Relaxed point defects in Sr8PtBi5 (I-4)

Each is one defect in a periodic cell, named by the atoms that it adds and removes. Nearby atoms may have rearranged, and its site needn't be the most stable one. Unless it was free, the lattice is the bulk crystal's, which may come from another functional.

One Sr vacancy (Bi20Pt4Sr31), relaxed in r2SCAN+rVV10:
55
Lattice="-9.9479 9.9479 0 9.9479 9.9479 0 0 -9.9479 -10.0325" pbc="T T T"
Pt -9.9 0.036 -10.02
Sr 0.634 -3.067 -9.583
Sr -0.576 3.072 -9.584
Sr -0.645 -6.817 -9.547
Sr 0.664 6.866 -9.542
Bi 2.531 -6.138 -8.83
Bi -2.51 6.242 -8.775
Bi -2.505 -3.677 -8.737
Bi 2.538 3.829 -8.635
Sr 4.194 -3.126 -8.268
Sr 4.216 6.836 -8.191
Sr -4.206 3.224 -8.125
Sr 5.767 3.314 -8.039
Bi 5.005 0.074 -7.618
Bi -5.042 0.064 -7.387
Sr 1.672 10.695 -7.339
Sr 1.796 0.812 -7.001
Sr -1.692 9.171 -7.025
Sr -1.818 -0.767 -6.849
Bi 1.257 -2.409 -6.373
Bi -1.222 2.463 -6.335
Bi 1.301 7.545 -6.263
Bi -1.109 12.385 -6.258
Sr -7.991 4.453 -5.607
Sr 1.838 4.32 -5.454
Sr -1.908 5.604 -5.523
Sr 8.16 5.609 -5.512
Pt 5.046 4.891 -4.858
Pt -5.014 4.845 -4.749
Sr 4.441 7.815 -4.654
Sr -4.148 1.847 -4.585
Sr -5.714 8.044 -4.572
Sr 5.674 1.864 -4.496
Bi 2.522 1.27 -3.784
Bi -2.579 8.678 -3.841
Bi 7.504 8.627 -3.666
Sr 0.795 -1.808 -3.095
Sr -0.672 1.699 -3.077
Sr 0.608 8.064 -3.074
Sr -0.788 11.611 -3.003
Bi 0.142 14.777 -2.588
Bi -0.06 4.918 -2.482
Sr 3.268 4.284 -2.012
Sr 6.865 5.647 -1.98
Sr -3.27 5.756 -1.98
Sr 3.266 14.21 -1.796
Bi 3.607 7.709 -1.414
Bi -3.779 2.489 -1.302
Bi -6.235 7.506 -1.319
Bi -3.668 12.412 -1.283
Sr -6.764 10.682 -0.6
Sr -3.07 9.271 -0.518
Sr 6.836 9.281 -0.508
Pt 0.468 10.039 -0.482
Bi 3.273 10.635 -0.248

One Pt vacancy (Bi20Pt3Sr32), relaxed in r2SCAN+rVV10:
55
Lattice="-9.9479 9.9479 0 9.9479 9.9479 0 0 -9.9479 -10.0325" pbc="T T T"
Sr -0.729 -6.5 -9.553
Sr 0.656 -2.989 -9.62
Sr -0.656 2.989 -9.62
Sr 0.729 6.5 -9.553
Bi -7.464 3.634 -8.76
Bi -2.484 6.314 -8.76
Bi -2.498 -3.673 -8.723
Bi 2.498 3.673 -8.723
Sr 4.192 -3.248 -8.088
Sr -4.192 3.248 -8.088
Sr 5.718 3.192 -8.081
Sr 4.23 6.755 -8.081
Bi -4.921 0.012 -7.48
Bi 4.921 -0.012 -7.48
Sr -1.741 -0.77 -6.895
Sr 1.741 0.77 -6.895
Sr -1.869 9.146 -6.803
Sr 1.869 10.749 -6.803
Bi 1.272 -2.497 -6.393
Bi 8.715 2.418 -6.406
Bi -1.272 2.497 -6.393
Bi 1.233 7.53 -6.406
Sr -8.043 4.327 -5.498
Sr 1.891 4.367 -5.501
Sr -1.905 5.621 -5.498
Sr 8.057 5.58 -5.501
Pt -4.974 4.974 -5.016
Pt 4.974 4.974 -5.016
Sr -4.327 1.905 -4.534
Sr 5.58 1.891 -4.532
Sr -5.621 8.043 -4.534
Sr 4.367 8.057 -4.532
Bi 2.418 1.233 -3.627
Bi -2.497 8.676 -3.64
Bi 7.53 8.715 -3.627
Bi 2.497 11.22 -3.64
Sr 0.802 -1.869 -3.229
Sr -0.802 1.869 -3.229
Sr 0.77 8.207 -3.138
Sr -0.77 11.689 -3.138
Bi -0.012 5.027 -2.553
Bi 0.012 14.869 -2.553
Sr 3.192 4.23 -1.952
Sr 6.755 5.718 -1.952
Sr -3.248 5.756 -1.944
Sr 3.248 14.14 -1.944
Bi -3.634 2.484 -1.272
Bi 3.673 7.45 -1.309
Bi -6.314 7.464 -1.272
Bi -3.673 12.446 -1.309
Sr 6.5 9.219 -0.48
Sr -6.5 10.677 -0.48
Sr -2.989 9.292 -0.412
Sr 2.989 10.604 -0.412
Pt 0 9.948 0

One Bi vacancy (Bi19Pt4Sr32), relaxed in r2SCAN+rVV10:
55
Lattice="-9.9479 9.9479 0 9.9479 9.9479 0 0 -9.9479 -10.0325" pbc="T T T"
Pt -9.919 0.035 -10.024
Pt -0.029 -0.035 -10.024
Sr -0.664 -6.836 -9.516
Sr 0.664 -3.112 -9.516
Sr -0.703 2.963 -9.379
Sr 0.703 6.985 -9.379
Bi -2.529 -3.707 -8.823
Bi -7.418 3.707 -8.823
Bi 2.423 3.751 -8.843
Bi -2.423 6.197 -8.843
Sr 4.271 -3.209 -8.119
Sr -4.219 3.213 -8.083
Sr 5.677 3.209 -8.119
Sr 4.219 6.734 -8.083
Bi -4.974 0 -7.524
Bi 4.974 0 -7.524
Sr -1.76 -0.755 -6.966
Sr 1.76 10.703 -6.966
Sr 1.765 0.703 -6.93
Sr -1.765 9.245 -6.93
Bi 1.223 -2.551 -6.206
Bi -1.267 2.445 -6.226
Bi 1.267 7.503 -6.226
Bi -1.223 12.499 -6.206
Sr -7.937 4.271 -5.67
Sr 7.937 5.677 -5.67
Sr 1.862 4.31 -5.532
Sr -1.862 5.638 -5.532
Pt -4.939 4.945 -5.025
Pt 4.939 5.003 -5.025
Sr 5.649 1.9 -4.553
Sr -5.649 8.048 -4.553
Sr -4.304 1.873 -4.541
Sr 4.304 8.075 -4.541
Bi 2.501 1.3 -3.722
Bi 7.534 8.538 -3.686
Bi -2.501 8.648 -3.722
Bi 2.413 11.358 -3.686
Sr 0.811 -1.55 -3.04
Sr -0.749 1.791 -3.021
Sr 0.749 8.157 -3.021
Sr -0.811 11.498 -3.04
Bi 0 4.974 -2.508
Sr 3.183 4.225 -1.995
Sr -3.183 5.723 -1.995
Sr 6.524 5.785 -1.976
Sr 3.424 14.111 -1.976
Bi -3.674 2.472 -1.295
Bi -6.384 7.387 -1.33
Bi 3.674 7.475 -1.295
Bi -3.564 12.508 -1.33
Sr -3.101 9.278 -0.475
Sr 6.874 9.272 -0.463
Sr -6.847 10.618 -0.475
Sr 3.074 10.623 -0.463
